Relaxed structures from a DFT study of these cases:
- P on Si's site with added H near the interface of HfO2/SiO2 on Si0.75Ge0.25(001) strained to Si
- P on Si's site near the interface of HfO2/SiO2 on Si0.75Ge0.25(001) strained to Si

They can include metastable forms and reference structures, such as a clean host or a free molecule. Learned potentials proposed many of the starting structures, and made any amorphous part.

A periodic cell (Ge22H4Hf33O130PSi99, charge -1), relaxed in r2SCAN:
289
Lattice="10.8885 0 0 0 10.8885 0 1.0626 -0.3853 38.1647" pbc="T T T"
O 2.834 2.784 0.071
O 8.305 8.15 0.119
Si 4.042 3.879 0.237
Si 9.47 9.285 0.217
Si 1.591 1.764 0.343
Si 1.994 7.074 0.313
Si 4.065 9.401 0.3
Si 7.201 6.997 0.417
Si 7.496 1.815 0.507
Si 9.136 3.582 0.505
Si 0.238 8.153 1.515
Ge 2.823 0.072 1.558
Si 5.669 2.791 1.618
Ge 5.585 8.195 1.649
Si 8.508 0.065 1.654
Ge 8.3 5.407 1.746
Si 3.063 5.522 1.656
Ge 0.065 2.768 1.781
Si 4.289 1.393 2.953
Ge 1.553 4.225 3.022
Si 9.802 6.805 2.98
Si 1.515 9.537 2.988
Ge 7.015 9.629 2.995
Si 6.91 4.108 3.147
Si 4.33 6.82 3.13
Si 9.762 1.308 3.194
Si 5.605 0.066 4.389
Ge 2.927 2.747 4.381
Si 8.339 2.73 4.443
Si 2.908 8.218 4.388
Ge 8.397 8.169 4.372
Si 0.255 -0.03 4.489
Si 0.193 5.524 4.454
Si 5.646 5.487 4.531
Si 1.58 1.38 5.831
Si 6.967 1.389 5.774
Si 4.256 4.119 5.803
Si 9.721 4.116 5.801
Si 7.034 6.842 5.849
Si 1.559 6.871 5.773
Si 9.737 9.535 5.795
Si 4.276 9.578 5.786
Ge 8.348 0.021 7.147
Si 2.96 0.06 7.19
Ge 5.605 2.734 7.172
Si 11.086 2.748 7.177
Ge 2.899 5.494 7.167
Si 8.399 5.49 7.192
Si 5.647 8.216 7.174
Ge 11.062 8.163 7.19
Si 9.718 1.381 8.546
Si 4.312 6.826 8.543
Si 4.287 1.382 8.619
Si 1.55 4.116 8.562
Ge 6.992 4.141 8.574
Si 9.718 6.809 8.618
Ge 1.565 9.581 8.567
Si 7.005 9.559 8.577
Si 11.022 0.017 9.922
Si 2.947 2.819 9.918
Si 5.61 5.5 9.946
Si 8.356 8.199 9.949
Si 5.686 0.038 9.952
Ge 8.338 2.697 9.978
Si 11.096 5.455 9.951
Ge 2.958 8.168 9.959
Si 1.546 1.411 11.134
Si 9.698 4.122 11.281
Si 1.55 6.809 11.335
Si 6.973 6.843 11.285
Si 4.366 9.561 11.29
Si 7.028 1.297 11.441
Si 4.263 4.199 11.358
Si 9.678 9.565 11.362
Ge 2.96 0.117 12.486
Ge 11.047 2.664 12.541
P 5.658 2.701 12.733
Ge 8.31 5.468 12.661
Si 2.954 5.56 12.709
Si 11.081 8.189 12.652
Si 8.342 -0.039 12.825
Ge 5.67 8.191 12.753
Ge 1.559 4.076 13.88
Si 1.65 9.595 13.857
Si 4.319 1.321 14.051
Si 9.784 1.305 14.065
Si 6.963 4.062 14.116
Si 9.732 6.834 14.05
Si 4.22 6.913 14.192
Ge 7.04 9.5 14.363
Si 2.675 2.519 15.197
Si 10.884 5.193 15.203
Si 0.575 0.182 15.274
Si 8.683 2.933 15.284
Si 3.262 8.789 15.333
Si 5.811 5.715 15.408
Si 5.062 10.427 15.388
Si 8.24 7.781 15.599
O 1.619 1.372 15.704
O 9.763 4.092 15.767
O 7.064 6.673 15.85
H 0.737 5.801 16.329
O 8.133 2.192 16.64
O 3.092 3.287 16.572
O 11.202 10.273 16.699
H 5.296 -0.004 16.79
O 2.478 8.656 16.814
O 5.126 5.354 16.852
O 8.87 8.026 17.113
Si 1.272 9.363 17.657
Si 7.86 2.694 18.147
Si 2.599 3.36 18.105
O 6.468 3.52 18.11
O 1.072 3.952 18.221
O 10.037 5.89 18.18
Si 5.309 4.632 18.271
Si 9.781 7.482 18.342
O 11.205 8.249 18.349
O 9.232 3.44 18.638
O 2.681 1.884 18.74
O 3.821 4.205 18.796
Si 10.508 4.461 18.795
O 1.948 10.243 18.846
O 7.487 1.461 19.104
O 5.931 5.576 19.442
Si 2.058 0.74 19.674
O 9.012 7.732 19.788
O 0.558 1.265 20.048
O 6.666 10.056 20.141
Si 7.535 0.531 20.406
O 10.732 4.688 20.376
O 9.125 0.229 20.63
Si 6.38 5.175 20.948
O 2.918 0.561 21.031
Si 10.391 1.016 21.219
O 7.827 4.52 21.227
Si 9.197 7.975 21.38
Hf 5.997 8.78 21.461
O 5.281 4.143 21.59
O 6.377 6.642 21.668
O 7.062 1.209 21.79
O 3.248 5.744 21.825
O 10.359 8.938 21.765
Hf 9.714 4.447 21.976
O 4.145 8.217 22.047
O 10.027 2.398 22.067
O 9.321 6.561 22.233
O 7.852 8.549 22.209
O 2.845 3.13 22.323
Si 3.887 4.35 22.347
O 1.546 7.682 22.315
O 11.058 0.269 22.498
Si 3.011 7.17 22.532
O 5.403 10.254 22.729
Hf 3.137 1.021 22.937
O 11.285 4.799 23.303
Hf 0.693 9.222 23.289
O 2.587 9.941 23.448
Hf 7.577 6.617 23.484
Hf 6.577 0.838 23.679
O 4.897 1.939 23.73
O 1.588 1.804 23.897
O 3.839 4.581 24.007
O 6.464 4.991 23.98
Hf 10.433 1.528 24.116
O 8.853 4.85 24.11
O 8.405 1.966 24.163
O 3.343 7.19 24.207
O 5.877 7.597 24.2
Hf 1.842 3.816 24.331
Hf 4.439 9.18 24.281
O 11.457 7.816 24.823
Hf 10.424 6.019 24.888
O 8.723 7.438 24.941
O 10.633 10.59 24.895
O 6.214 10.137 25.048
Hf 5.035 5.909 25.144
O 3.71 0.324 25.218
Hf 7.497 3.591 25.171
O 10.993 3.06 25.418
O 1.374 5.468 25.623
O 6.573 1.661 25.696
Hf 4.532 2.184 25.866
O 2.709 3.002 26.061
O 5.582 3.999 26.094
Hf 2.151 7.304 26.171
O 3.711 8.758 26.187
O 6.693 6.263 26.483
O 3.754 6.01 26.668
O 8.597 9.759 26.678
O 9.785 5.986 26.765
Hf 6.81 -0.252 26.911
Hf 8.294 7.576 26.937
O 1.451 0.764 27.012
O 1.277 9.109 27.029
Hf 10.516 10.408 26.95
O 7.991 3.747 27.063
Hf 3.018 10.462 27.061
O 9.919 1.441 27.194
Hf 0.935 2.704 27.317
O 4.69 0.885 27.509
O 6.489 8.81 27.716
Hf 6.505 4.906 28.05
O 1.939 6.892 28.23
O 9.97 7.938 28.174
O 7.26 1.126 28.346
O 10.384 3.905 28.358
Hf 8.871 2.486 28.536
O 2.234 3.782 28.48
O 4.897 3.673 28.626
Hf 3.377 5.46 28.656
O 8.02 6.164 28.705
Hf 9.952 5.846 28.908
O 5.22 6.385 29.006
O 2.767 9.711 29.028
O 10.614 10.324 29.034
Hf 0.829 8.502 29.139
Hf 5.591 1.873 29.36
O 0.917 1.859 29.508
Hf 5.759 8.324 29.547
O 7.294 3.461 29.56
O 5.405 10.482 29.82
O 3.72 1.501 30.05
O 11.061 6.929 30.271
O 9.271 1.871 30.43
Hf 2.349 2.963 30.361
O 2.894 5.106 30.541
O 7.375 8.2 30.525
Hf 10.893 0.481 30.745
Hf 3.601 10.357 30.681
O 9.532 4.658 30.892
O 4.397 8.466 31.047
O 0.911 9.353 31.047
O 5.842 2.501 31.394
Hf 7.921 3.237 31.554
O 1.94 0.849 31.758
O 1.046 3.679 31.814
Si 10.567 4.496 32.115
Si 7.703 8.396 32.096
O 3.494 3.373 32.228
O 7.064 4.923 32.227
Hf 11.157 7.863 32.309
O 9.873 0.088 32.436
O 2.385 7.205 32.418
O 9.164 7.833 32.356
O 7.457 9.944 32.469
Hf 2.505 5.176 32.624
Si 4.826 2.595 32.674
O 7.796 1.697 32.779
O 11.226 5.806 32.779
O 6.492 7.583 32.91
O 3.202 9.831 32.857
O 4.255 1.107 33.033
Si 8.399 0.24 33.084
Si 2.74 0.47 33.15
O 4.715 5.937 33.095
Hf 4.044 7.944 33.123
O 9.741 3.582 33.211
Si 6.366 5.93 33.247
O 5.433 3.314 34.005
O 11.182 8.721 34.092
O 1.915 0.777 34.465
O 2.433 5.189 34.581
O 8.249 0.06 34.705
O 7.175 5.832 34.658
Si 9.966 3.43 34.879
O 3.405 7.599 34.973
O 11.496 2.88 35.202
O 8.771 2.5 35.405
O 9.625 4.911 35.413
O 9.246 7.465 35.39
O 3.476 2.54 35.47
Si 5.103 2.796 35.539
Si 10.743 8.137 35.529
Si 1.944 1.959 35.591
Si 8.477 6.057 35.623
Si 2.428 6.438 35.61
Si 7.792 1.233 35.722
O 6.18 1.559 35.663
O 11.806 6.967 35.869
O 5.436 3.792 36.784
O 10.809 9.208 36.775
O 1.85 1.272 37.05
O 2.834 5.871 37.076
O 7.863 5.985 37.12
O 8.119 0.773 37.221
H 10.688 3.62 37.342
H 5.779 9.588 37.255
O 4.015 7.918 37.975

A periodic cell (Ge22H4Hf33O130PSi99, net moment 1 μB), relaxed in r2SCAN:
289
Lattice="10.8885 0 0 0 10.8885 0 1.0626 -0.3853 38.1647" pbc="T T T"
O 2.838 2.778 0.086
O 8.307 8.148 0.133
Si 4.045 3.874 0.231
Si 9.474 9.281 0.208
Si 1.591 1.76 0.335
Si 1.996 7.069 0.302
Si 4.068 9.4 0.29
Si 7.203 6.992 0.408
Si 7.499 1.813 0.496
Si 9.139 3.582 0.495
Ge 2.823 0.068 1.55
Si 0.241 8.148 1.508
Si 8.511 0.062 1.645
Si 5.673 2.786 1.616
Si 3.067 5.517 1.648
Ge 5.585 8.19 1.639
Ge 8.3 5.402 1.742
Ge 0.063 2.765 1.773
Si 4.288 1.388 2.946
Ge 1.552 4.222 3.007
Si 9.803 6.802 2.971
Si 1.516 9.533 2.979
Ge 7.015 9.625 2.98
Si 6.912 4.104 3.143
Si 4.331 6.818 3.121
Si 9.762 1.305 3.185
Si 5.607 0.056 4.381
Ge 2.925 2.745 4.369
Si 8.341 2.726 4.438
Si 0.195 5.518 4.445
Si 2.908 8.213 4.38
Ge 8.396 8.169 4.36
Si 0.254 -0.035 4.48
Si 5.646 5.484 4.525
Si 1.579 1.378 5.82
Si 6.969 1.381 5.764
Si 4.254 4.115 5.793
Si 9.726 4.109 5.793
Si 7.035 6.843 5.839
Si 1.56 6.865 5.764
Si 9.735 9.53 5.784
Si 4.279 9.566 5.779
Ge 8.348 0.015 7.143
Si 2.959 0.054 7.182
Si 0.199 2.744 7.176
Ge 5.605 2.728 7.158
Ge 2.9 5.49 7.165
Si 8.401 5.484 7.185
Si 5.649 8.212 7.177
Ge 11.062 8.158 7.179
Si 9.719 1.376 8.542
Si 4.308 6.824 8.546
Si 4.288 1.381 8.605
Si 1.548 4.114 8.559
Ge 6.989 4.132 8.558
Si 9.719 6.808 8.61
Ge 1.561 9.576 8.555
Si 7.007 9.554 8.576
Si 11.024 0.01 9.919
Si 2.947 2.807 9.917
Si 5.619 5.487 9.949
Si 8.357 8.195 9.95
Si 5.681 0.038 9.951
Ge 8.338 2.704 9.972
Si 11.094 5.454 9.952
Ge 2.953 8.172 9.957
Si 1.544 1.407 11.135
Si 9.699 4.119 11.283
Si 1.553 6.807 11.332
Si 6.974 6.841 11.288
Si 4.364 9.558 11.289
Si 7.018 1.312 11.435
Si 4.273 4.173 11.364
Si 9.682 9.558 11.362
Ge 2.957 0.114 12.492
Ge 11.049 2.664 12.547
P 5.658 2.709 12.743
Ge 8.314 5.468 12.672
Si 2.958 5.553 12.716
Si 11.086 8.184 12.661
Si 8.339 -0.035 12.829
Ge 5.672 8.193 12.754
Ge 1.551 4.079 13.888
Si 1.648 9.593 13.865
Si 4.31 1.331 14.054
Si 9.783 1.31 14.071
Si 6.961 4.068 14.127
Si 9.734 6.84 14.061
Si 4.223 6.92 14.194
Ge 7.034 9.501 14.365
Si 2.667 2.527 15.212
Si 10.885 5.2 15.222
Si 0.571 0.178 15.288
Si 8.685 2.932 15.304
Si 5.804 5.725 15.428
Si 3.259 8.789 15.352
Si 5.066 10.432 15.399
Si 8.241 7.789 15.615
O 1.631 1.358 15.7
O 9.757 4.101 15.767
O 7.075 6.668 15.844
H 0.747 5.803 16.343
O 8.138 2.183 16.649
O 3.081 3.297 16.578
O 11.198 10.27 16.705
H 5.297 0.008 16.797
O 2.473 8.661 16.821
O 5.112 5.376 16.862
O 8.87 8.033 17.119
Si 1.268 9.365 17.676
Si 2.592 3.365 18.119
O 6.463 3.529 18.071
Si 7.851 2.699 18.157
O 1.064 3.956 18.22
O 10.031 5.891 18.172
Si 5.307 4.638 18.279
Si 9.776 7.481 18.357
O 11.202 8.245 18.351
O 9.226 3.445 18.634
O 2.677 1.885 18.736
O 3.818 4.209 18.799
Si 10.501 4.466 18.806
O 1.946 10.25 18.849
O 7.46 1.474 19.112
O 5.939 5.573 19.444
Si 2.058 0.747 19.686
O 9.004 7.733 19.79
O 0.558 1.273 20.052
O 6.662 10.06 20.142
Si 7.529 0.534 20.412
O 10.727 4.698 20.379
O 9.123 0.242 20.609
O 2.922 0.564 21.034
Si 6.384 5.181 20.957
Si 10.385 1.023 21.22
O 7.829 4.521 21.224
Si 9.195 7.982 21.385
Hf 5.995 8.79 21.474
O 5.281 4.149 21.59
O 6.382 6.651 21.665
O 10.365 8.943 21.748
O 7.066 1.207 21.799
O 3.248 5.747 21.822
Hf 9.712 4.452 21.988
O 4.143 8.22 22.039
O 10.023 2.405 22.065
O 9.318 6.568 22.234
O 7.855 8.562 22.214
O 2.85 3.131 22.323
Si 3.887 4.355 22.349
O 1.545 7.685 22.313
O 11.043 0.271 22.499
Si 3.01 7.174 22.53
O 5.388 10.268 22.735
Hf 3.143 1.024 22.946
O 11.288 4.804 23.303
Hf 0.69 9.223 23.287
O 2.582 9.945 23.448
Hf 7.578 6.627 23.491
Hf 6.574 0.842 23.691
O 4.898 1.948 23.74
O 1.587 1.805 23.893
O 3.837 4.59 24.007
O 6.466 4.999 23.977
Hf 10.431 1.53 24.121
O 8.855 4.854 24.108
O 8.404 1.971 24.165
O 3.344 7.197 24.205
O 5.876 7.607 24.196
Hf 1.842 3.819 24.332
Hf 4.434 9.185 24.286
O 11.458 7.818 24.821
Hf 10.425 6.021 24.893
O 8.726 7.442 24.945
O 10.632 10.591 24.895
O 6.216 10.139 25.049
Hf 5.035 5.914 25.142
O 3.711 0.327 25.216
Hf 7.498 3.596 25.171
O 10.995 3.064 25.418
O 1.376 5.47 25.625
O 6.575 1.663 25.702
Hf 4.536 2.189 25.879
O 2.712 3.002 26.058
O 5.583 4.002 26.088
Hf 2.152 7.307 26.17
O 3.711 8.762 26.189
O 6.695 6.263 26.481
O 3.755 6.013 26.667
O 8.598 9.759 26.68
O 9.785 5.985 26.767
Hf 6.815 -0.254 26.915
Hf 8.294 7.576 26.942
O 1.451 0.766 27.009
O 1.277 9.11 27.028
Hf 10.517 10.409 26.95
O 7.991 3.747 27.063
Hf 3.015 10.464 27.064
O 9.919 1.442 27.192
Hf 0.934 2.705 27.317
O 4.686 0.881 27.51
O 6.489 8.808 27.716
Hf 6.505 4.907 28.05
O 1.939 6.892 28.23
O 9.969 7.935 28.178
O 7.26 1.124 28.348
O 10.385 3.904 28.36
Hf 8.871 2.485 28.536
O 2.236 3.78 28.478
O 4.9 3.66 28.612
Hf 3.375 5.461 28.653
O 8.018 6.164 28.706
Hf 9.951 5.845 28.91
O 5.219 6.38 29.006
O 2.766 9.71 29.026
O 10.614 10.324 29.034
Hf 0.829 8.502 29.138
Hf 5.592 1.871 29.363
O 0.918 1.858 29.507
Hf 5.76 8.32 29.548
O 7.294 3.46 29.561
O 5.404 10.477 29.819
O 3.723 1.499 30.054
O 11.062 6.928 30.273
O 9.271 1.871 30.431
Hf 2.35 2.96 30.36
O 2.898 5.103 30.539
O 7.376 8.197 30.526
Hf 10.893 0.48 30.744
Hf 3.601 10.354 30.679
O 9.531 4.658 30.893
O 4.397 8.461 31.047
O 0.913 9.352 31.046
O 5.844 2.497 31.396
Hf 7.922 3.235 31.553
O 1.941 0.848 31.76
O 1.047 3.679 31.812
Si 10.568 4.495 32.113
Si 7.703 8.396 32.096
O 3.495 3.372 32.229
O 7.065 4.921 32.228
Hf 11.157 7.861 32.303
O 9.874 0.085 32.436
O 2.385 7.204 32.419
O 9.164 7.834 32.361
O 7.455 9.944 32.469
Hf 2.506 5.175 32.619
Si 4.826 2.593 32.673
O 7.798 1.697 32.786
O 11.226 5.805 32.781
O 6.491 7.582 32.91
O 3.204 9.829 32.858
O 4.255 1.109 33.042
Si 8.4 0.238 33.081
Si 2.742 0.468 33.149
O 4.715 5.934 33.096
Hf 4.046 7.943 33.119
O 9.745 3.579 33.212
Si 6.365 5.929 33.244
O 5.433 3.314 34.005
O 11.188 8.715 34.092
O 1.917 0.775 34.466
O 2.43 5.183 34.581
O 8.253 0.056 34.704
O 7.175 5.831 34.658
Si 9.967 3.427 34.875
O 3.407 7.596 34.975
O 11.495 2.879 35.209
O 8.775 2.499 35.413
O 9.627 4.907 35.416
O 9.249 7.463 35.398
O 3.477 2.538 35.482
Si 5.104 2.793 35.534
Si 10.748 8.131 35.524
Si 1.945 1.958 35.587
Si 8.479 6.054 35.616
Si 2.429 6.434 35.603
Si 7.794 1.231 35.715
O 6.182 1.558 35.667
O 11.81 6.966 35.882
O 5.438 3.787 36.785
O 10.809 9.206 36.774
O 1.849 1.27 37.05
O 2.838 5.864 37.073
O 7.866 5.98 37.118
O 8.117 0.769 37.219
H 5.785 9.588 37.249
H 10.699 3.632 37.341
O 4.016 7.918 37.976

A periodic cell (Ge22H4Hf33O130PSi99, charge +1), relaxed in r2SCAN:
289
Lattice="10.8885 0 0 0 10.8885 0 1.0626 -0.3853 38.1647" pbc="T T T"
O 2.842 2.772 0.104
Si 4.05 3.867 0.224
O 8.308 8.144 0.151
Si 9.477 9.276 0.201
Si 1.591 1.755 0.327
Si 1.998 7.061 0.29
Si 4.068 9.397 0.28
Si 7.204 6.984 0.401
Si 7.504 1.81 0.484
Si 9.144 3.581 0.485
Ge 2.825 0.063 1.542
Si 0.244 8.141 1.501
Si 8.516 0.059 1.635
Si 5.679 2.78 1.614
Si 3.072 5.513 1.639
Ge 5.585 8.185 1.629
Ge 8.301 5.395 1.736
Ge 0.064 2.759 1.766
Si 4.291 1.378 2.939
Ge 1.555 4.218 2.993
Si 9.807 6.794 2.962
Si 1.519 9.527 2.97
Ge 7.017 9.621 2.964
Si 6.917 4.098 3.139
Si 4.334 6.813 3.111
Si 9.764 1.3 3.176
Ge 8.398 8.167 4.344
Si 5.61 0.042 4.373
Ge 2.925 2.741 4.355
Si 8.347 2.72 4.431
Si 0.2 5.511 4.434
Si 2.91 8.205 4.37
Si 0.256 -0.04 4.469
Si 5.649 5.481 4.516
Si 6.972 1.371 5.749
Si 1.582 1.373 5.805
Si 4.254 4.11 5.778
Si 9.737 4.101 5.784
Si 7.04 6.841 5.827
Si 1.564 6.858 5.753
Si 4.283 9.548 5.772
Si 9.737 9.524 5.771
Ge 8.35 0.008 7.131
Ge 5.606 2.721 7.137
Si 2.959 0.043 7.163
Si 0.206 2.735 7.172
Ge 2.903 5.483 7.156
Si 8.412 5.482 7.169
Si 5.654 8.198 7.179
Ge 11.064 8.151 7.165
Si 9.72 1.369 8.531
Ge 6.993 4.125 8.528
Ge 1.561 9.569 8.538
Si 4.29 1.375 8.577
Si 1.548 4.114 8.555
Si 4.306 6.813 8.551
Si 9.723 6.806 8.599
Si 7.011 9.549 8.569
Si 5.67 0.035 9.94
Si 11.025 0.002 9.907
Si 2.947 2.78 9.906
Si 5.644 5.468 9.95
Si 11.094 5.451 9.949
Si 8.359 8.19 9.944
Ge 8.347 2.719 9.952
Ge 2.954 8.175 9.95
Si 1.536 1.397 11.13
Si 9.703 4.116 11.285
Si 1.567 6.799 11.324
Si 6.982 6.84 11.291
Si 4.366 9.552 11.286
Si 6.999 1.345 11.404
Si 4.303 4.118 11.361
Si 9.685 9.552 11.352
Ge 2.948 0.104 12.487
Ge 11.048 2.66 12.549
Si 2.973 5.532 12.737
Ge 8.323 5.471 12.682
Si 11.094 8.177 12.675
Si 8.329 -0.025 12.831
P 5.651 2.726 12.757
Ge 5.677 8.194 12.755
Ge 1.532 4.081 13.899
Si 1.642 9.596 13.875
Si 4.276 1.341 14.049
Si 9.778 1.316 14.078
Si 6.957 4.088 14.143
Si 9.732 6.851 14.076
Si 4.227 6.935 14.201
Ge 7.026 9.508 14.368
Si 2.645 2.54 15.233
Si 10.879 5.212 15.245
Si 0.559 0.174 15.305
Si 8.683 2.93 15.328
Si 3.251 8.798 15.37
Si 5.065 10.445 15.402
Si 5.794 5.746 15.457
Si 8.243 7.804 15.637
O 1.635 1.344 15.7
O 9.744 4.114 15.766
O 7.087 6.669 15.836
H 0.758 5.804 16.357
O 3.068 3.309 16.586
O 8.146 2.17 16.661
O 11.19 10.263 16.712
H 5.295 0.037 16.793
O 2.469 8.671 16.829
O 5.093 5.415 16.881
O 8.871 8.045 17.128
Si 1.263 9.37 17.699
O 6.464 3.554 18.011
Si 2.584 3.372 18.139
Si 7.841 2.709 18.169
O 1.057 3.966 18.221
O 10.026 5.895 18.161
Si 5.307 4.649 18.291
Si 9.773 7.481 18.376
O 11.202 8.241 18.355
O 9.22 3.454 18.627
O 2.672 1.887 18.736
O 3.819 4.212 18.801
Si 10.493 4.475 18.821
O 1.944 10.262 18.854
O 7.417 1.506 19.13
O 5.953 5.568 19.449
Si 2.058 0.756 19.706
O 8.995 7.734 19.794
O 0.559 1.283 20.059
O 6.656 10.069 20.142
Si 7.519 0.544 20.42
O 10.722 4.714 20.384
O 9.12 0.266 20.577
O 2.93 0.569 21.041
Si 6.39 5.188 20.972
Si 10.376 1.033 21.222
O 7.833 4.522 21.22
Si 9.193 7.991 21.394
Hf 5.992 8.804 21.489
O 5.283 4.157 21.591
O 6.391 6.663 21.664
O 10.373 8.949 21.728
O 7.073 1.206 21.812
O 3.249 5.751 21.82
Hf 9.71 4.459 22.007
O 4.141 8.224 22.022
O 10.018 2.416 22.062
O 9.315 6.577 22.236
O 7.859 8.579 22.22
O 2.856 3.133 22.325
O 1.545 7.69 22.307
Si 3.887 4.361 22.354
O 11.02 0.273 22.5
Si 3.01 7.18 22.526
O 5.377 10.282 22.743
Hf 3.151 1.029 22.962
O 11.291 4.811 23.305
Hf 0.688 9.226 23.284
O 2.577 9.948 23.447
Hf 7.58 6.642 23.502
Hf 6.575 0.846 23.708
O 4.902 1.959 23.752
O 1.583 1.806 23.888
O 3.836 4.599 24.009
O 6.468 5.01 23.973
Hf 10.429 1.531 24.129
O 8.858 4.86 24.105
O 8.403 1.978 24.168
O 3.345 7.207 24.201
O 5.875 7.619 24.191
Hf 1.843 3.822 24.335
Hf 4.429 9.193 24.295
O 11.46 7.819 24.817
Hf 10.427 6.025 24.9
O 10.633 10.592 24.896
O 8.731 7.448 24.951
Hf 5.036 5.921 25.142
O 6.214 10.143 25.056
O 3.709 0.332 25.213
Hf 7.496 3.603 25.173
O 10.996 3.07 25.418
O 1.378 5.473 25.627
O 6.578 1.666 25.712
Hf 4.539 2.195 25.891
O 2.712 3.003 26.057
O 5.583 4.008 26.082
Hf 2.152 7.31 26.171
O 3.711 8.766 26.192
O 6.697 6.264 26.477
O 3.756 6.018 26.666
O 8.597 9.761 26.684
O 9.786 5.985 26.771
Hf 6.812 -0.257 26.924
Hf 8.294 7.579 26.948
O 1.449 0.768 27.009
O 1.274 9.11 27.028
Hf 10.515 10.411 26.952
O 7.991 3.749 27.064
Hf 3.012 10.466 27.067
O 9.918 1.445 27.188
Hf 0.932 2.707 27.318
O 4.686 0.875 27.512
O 6.493 8.801 27.718
Hf 6.504 4.907 28.049
O 1.937 6.892 28.23
O 9.967 7.934 28.183
O 7.261 1.121 28.353
O 10.384 3.903 28.363
Hf 8.87 2.485 28.537
O 2.237 3.778 28.478
O 4.901 3.65 28.601
Hf 3.371 5.461 28.65
O 8.016 6.163 28.707
Hf 9.948 5.844 28.913
O 5.218 6.373 29.006
O 2.762 9.71 29.025
O 10.613 10.324 29.034
Hf 0.827 8.501 29.138
Hf 5.593 1.869 29.363
O 0.917 1.856 29.507
Hf 5.761 8.313 29.55
O 7.292 3.46 29.561
O 5.403 10.467 29.815
O 3.725 1.494 30.057
O 11.062 6.927 30.277
O 9.269 1.87 30.433
Hf 2.351 2.956 30.359
O 2.901 5.1 30.539
O 7.377 8.191 30.53
Hf 10.892 0.479 30.744
Hf 3.601 10.348 30.677
O 9.529 4.656 30.896
O 4.396 8.455 31.048
O 0.913 9.351 31.047
O 5.845 2.492 31.398
Hf 7.921 3.231 31.551
O 1.941 0.847 31.761
O 1.048 3.678 31.81
Si 10.569 4.493 32.113
Si 7.703 8.394 32.099
O 3.494 3.369 32.231
O 7.066 4.916 32.233
Hf 11.155 7.857 32.297
O 9.874 0.081 32.437
O 2.384 7.201 32.42
O 9.163 7.833 32.37
O 7.452 9.942 32.47
Hf 2.505 5.173 32.613
Si 4.825 2.59 32.671
O 7.799 1.697 32.794
O 11.225 5.802 32.783
O 6.49 7.579 32.915
O 3.207 9.827 32.859
Si 8.4 0.235 33.078
Si 2.743 0.465 33.148
O 4.255 1.108 33.051
O 4.714 5.93 33.098
Hf 4.046 7.94 33.115
O 9.749 3.574 33.214
Si 6.364 5.926 33.244
O 5.432 3.311 34.006
O 11.195 8.707 34.094
O 1.919 0.771 34.468
O 2.425 5.174 34.58
O 8.255 0.05 34.705
O 7.174 5.827 34.661
Si 9.968 3.422 34.871
O 3.408 7.59 34.979
O 11.495 2.874 35.22
O 8.78 2.494 35.423
O 9.629 4.9 35.422
O 9.252 7.457 35.408
O 3.478 2.534 35.496
Si 5.105 2.787 35.529
Si 10.753 8.122 35.52
Si 1.945 1.954 35.583
Si 8.48 6.047 35.61
Si 2.43 6.428 35.595
Si 7.795 1.227 35.708
O 6.183 1.555 35.672
O 11.814 6.961 35.897
O 5.44 3.78 36.788
O 10.809 9.2 36.774
O 1.849 1.266 37.052
O 2.843 5.853 37.07
O 7.868 5.971 37.119
O 8.113 0.763 37.219
H 5.786 9.586 37.242
H 10.717 3.644 37.342
O 4.013 7.916 37.979
